Relaxed surfaces of ZrC3Nb2 (P4/nmm)

Miller indices refer to the conventional cell with roughly a = 3.2 Å, c = 13.7 Å. A slab's termination, or an adsorbate's site, needn't be the most stable one. Unless it was free, the lattice is the bulk crystal's, which may come from another functional.

A (001) slab (6 C, 4 Nb and 2 Zr atoms), relaxed in r2SCAN:
12
Lattice="3.2225 0 0 0 3.2225 0 0 0 26.4401" pbc="T T F"
C 2.417 2.417 7.496
Nb 0.806 0.806 7.633
C 0.806 0.806 9.689
Nb 2.417 2.417 9.763
Zr 0.806 0.806 12.031
C 2.417 2.417 12.013
C 0.806 0.806 14.427
Zr 2.417 2.417 14.409
Nb 0.806 0.806 16.677
C 2.417 2.417 16.751
Nb 2.417 2.417 18.807
C 0.806 0.806 18.945

A (110) slab (30 C, 20 Nb and 10 Zr atoms), relaxed in r2SCAN:
60
Lattice="4.5573 0 0 0 13.6626 0 0 0 24.1145" pbc="T T F"
C 0 1.24 7.383
C 2.279 12.422 7.383
Zr 2.279 1.21 7.454
C 2.279 3.52 7.537
C 0 10.143 7.537
Zr 0 12.452 7.454
C 0 5.713 7.556
C 2.279 7.949 7.556
Nb 0 3.506 7.691
Nb 2.279 5.72 7.731
Nb 0 7.943 7.731
Nb 2.279 10.157 7.691
C 2.279 1.197 9.688
C 0 12.465 9.688
Zr 0 1.148 9.758
Nb 2.279 3.435 9.827
C 0 3.472 9.769
C 2.279 5.699 9.81
C 0 7.964 9.81
Nb 0 10.228 9.827
C 2.279 10.19 9.769
Zr 2.279 12.515 9.758
Nb 0 5.718 9.852
Nb 2.279 7.944 9.852
C 0 1.187 12.057
Zr 2.279 1.154 12.057
Nb 0 3.445 12.057
C 2.279 3.476 12.057
C 0 5.702 12.057
Nb 2.279 5.706 12.057
Nb 0 7.957 12.057
C 2.279 7.961 12.057
C 0 10.187 12.057
Nb 2.279 10.217 12.057
Zr 0 12.509 12.057
C 2.279 12.476 12.057
Nb 2.279 3.435 14.287
C 0 3.472 14.346
Nb 0 5.718 14.262
C 2.279 5.699 14.305
Nb 2.279 7.944 14.262
C 0 7.964 14.305
Nb 0 10.228 14.287
C 2.279 10.19 14.346
Zr 0 1.148 14.357
C 2.279 1.197 14.427
C 0 12.465 14.427
Zr 2.279 12.515 14.357
Nb 0 3.506 16.423
Nb 2.279 5.72 16.384
Nb 0 7.943 16.384
Nb 2.279 10.157 16.423
C 2.279 3.52 16.578
C 0 5.713 16.559
C 2.279 7.949 16.559
C 0 10.143 16.578
C 0 1.24 16.731
Zr 2.279 1.21 16.66
C 2.279 12.422 16.731
Zr 0 12.452 16.66

A (111) slab (30 C, 20 Nb and 10 Zr atoms), relaxed in r2SCAN:
60
Lattice="4.5573 0 0 2.2786 13.8513 0 0 0 25.8495" pbc="T T F"
Zr 4.556 1.314 7.389
C 2.278 1.361 7.39
C 4.557 3.368 7.911
Nb 2.277 3.347 8.084
C 2.278 5.524 8.285
Nb 4.557 5.494 8.492
C 4.557 7.674 8.696
Nb 2.279 7.639 8.874
C 2.278 9.804 9.053
Nb 4.557 9.792 9.217
Zr 2.279 12.015 9.343
C 4.557 12.007 9.279
Zr 2.278 0.506 9.534
C 4.557 0.607 9.505
C 2.278 2.876 10.104
Nb 4.557 2.855 10.159
C 4.557 5.069 10.524
Nb 2.279 5.1 10.593
C 2.279 7.308 10.927
Nb 4.557 7.269 10.97
C 4.557 9.488 11.277
Nb 2.278 9.517 11.356
C 2.279 11.727 11.558
Zr 4.557 11.782 11.637
C 2.278 0.234 11.918
Zr 4.557 0.202 11.904
Nb 2.278 2.435 12.31
C 4.558 2.47 12.322
C 2.279 4.683 12.722
Nb 4.557 4.687 12.716
Nb 2.278 6.915 13.134
C 4.557 6.919 13.128
C 2.278 9.132 13.528
Nb 4.558 9.167 13.54
Zr 2.279 11.4 13.945
C 4.558 11.369 13.931
Zr 4.557 13.671 14.212
C 2.278 13.726 14.291
Nb 4.558 2.085 14.493
C 2.278 2.114 14.572
Nb 2.279 4.333 14.88
C 4.557 4.294 14.923
C 2.279 6.533 15.326
Nb 4.557 6.502 15.256
Nb 2.279 8.747 15.69
C 4.558 8.727 15.746
C 2.279 10.995 16.345
Zr 4.557 11.096 16.315
Zr 2.279 13.439 16.507
Nb 2.278 1.81 16.632
C 4.557 13.446 16.571
C 4.558 1.798 16.796
Nb 4.557 3.963 16.975
C 2.279 3.929 17.154
Nb 2.279 6.108 17.357
C 4.558 6.078 17.564
Nb 4.558 8.255 17.766
C 2.279 8.234 17.938
C 4.558 10.241 18.459
Zr 2.279 10.288 18.461
